Relaxed structures from a DFT study of gaseous BH3(CO); name: carbonyltrihydridoboron

They can include metastable forms and fragments. An ion may have rearranged or come apart. Learned potentials proposed many of the starting structures.

The neutral form of BH3(CO) (1 B, 1 C, 3 H and 1 O atoms, singlet), relaxed in ωB97X-D3(BJ):
6
pbc="F F F"
B 0.507 -0.076 -0.214
H 0.676 -1.27 -0.139
H 0.415 0.345 -1.342
H 1.226 0.575 0.506
C -0.899 0.136 0.378
O -1.926 0.291 0.811

The cation of BH3(CO) (1 B, 1 C, 3 H and 1 O atoms, charge +1, doublet), relaxed in ωB97X-D3(BJ):
6
pbc="F F F"
B 0.371 -0.238 -0.195
H 0.833 -1.207 -0.674
H 0.88 0.943 -0.444
H 1.133 0.644 0.403
C -1.077 -0.097 0.287
O -2.14 -0.044 0.623

The anion of BH3(CO) (1 B, 1 C, 3 H and 1 O atoms, charge -1, doublet), relaxed in ωB97X-D3(BJ):
6
pbc="F F F"
B 0.456 -0.103 -0.208
H 0.539 -1.174 -0.803
H 0.866 0.799 -0.934
H 1.05 -0.128 0.874
C -1.13 0.19 0.047
O -1.781 0.416 1.024
